Relaxed crystal structures

K2TiAs2 (Ibam), relaxed in r2SCAN+rVV10:
{"group": "Ibam", "cell": {"a": 7.141, "b": 13.272, "c": 6.48}, "sites": [["Ti", "4a", 0, 0, 0.25], ["As", "8j", 0.1841, 0.0992, 0], ["K", "8j", 0.1506, 0.3486, 0]]}

Cs4HfTiAs4 (I222), relaxed in r2SCAN+rVV10:
{"group": "I222", "cell": {"a": 7.796, "b": 14.425, "c": 6.717}, "sites": [["Ti", "2a", 0, 0, 0], ["Hf", "2c", 0, 0, 0.5], ["As", "8k", 0.1723, 0.0931, 0.2401], ["Cs", "8k", 0.142, 0.3458, 0.2492]]}

Cs4TiSiAs4 (I222), relaxed in r2SCAN+rVV10:
{"group": "I222", "cell": {"a": 7.727, "b": 14.479, "c": 6.316}, "sites": [["Ti", "2a", 0, 0, 0], ["Si", "2c", 0, 0, 0.5], ["As", "8k", 0.1668, 0.0924, 0.2607], ["Cs", "8k", 0.1543, 0.3493, 0.253]]}

CsLiTiAs2 (I-4m2), relaxed in r2SCAN+rVV10:
{"group": "I-4m2", "cell": {"a": 4.237, "c": 14.819}, "sites": [["Cs", "2a", 0, 0, 0], ["Ti", "2c", 0, 0.5, 0.25], ["Li", "2d", 0, 0.5, 0.75], ["As", "4e", 0, 0, 0.3395]]}

Ba2HfTiS6 (P3m1), relaxed in r2SCAN+rVV10:
{"group": "P3m1", "cell": {"a": 6.793, "c": 5.989}, "sites": [["Ti", "1a", 0, 0, 0.022], ["Hf", "1a", 0, 0, 0.5215], ["Ba", "1b", "1/3", "2/3", 0.7763], ["Ba", "1c", "2/3", "1/3", 0.241], ["S", "3d", 0.1673, 0.8327, 0.2521], ["S", "3d", 0.8319, 0.1681, 0.7712]]}

HfTiS6 (Pm), relaxed in r2SCAN+rVV10:
{"group": "Pm", "cell": {"a": 5.054, "b": 3.503, "c": 8.892, "beta": 97.42}, "sites": [["Ti", "1a", 0.216, 0, 0.346], ["Hf", "1b", 0.7853, 0.5, 0.6532], ["S", "1b", 0.9758, 0.5, 0.1804], ["S", "1b", 0.3769, 0.5, 0.1778], ["S", "1b", 0.2615, 0.5, 0.5469], ["S", "1a", 0.0348, 0, 0.8306], ["S", "1a", 0.6239, 0, 0.8346], ["S", "1a", 0.7372, 0, 0.4431]]}

Rb4TiSiAs4 (I222), relaxed in r2SCAN+rVV10:
{"group": "I222", "cell": {"a": 7.442, "b": 13.799, "c": 6.239}, "sites": [["Ti", "2a", 0, 0, 0], ["Si", "2c", 0, 0, 0.5], ["As", "8k", 0.1738, 0.0976, 0.2611], ["Rb", "8k", 0.1528, 0.3518, 0.2523]]}

K4TiSiAs4 (I222), relaxed in r2SCAN+rVV10:
{"group": "I222", "cell": {"a": 7.173, "b": 13.242, "c": 6.154}, "sites": [["Ti", "2a", 0, 0, 0], ["Si", "2c", 0, 0, 0.5], ["As", "8k", 0.1819, 0.1018, 0.261], ["K", "8k", 0.1549, 0.3531, 0.25]]}
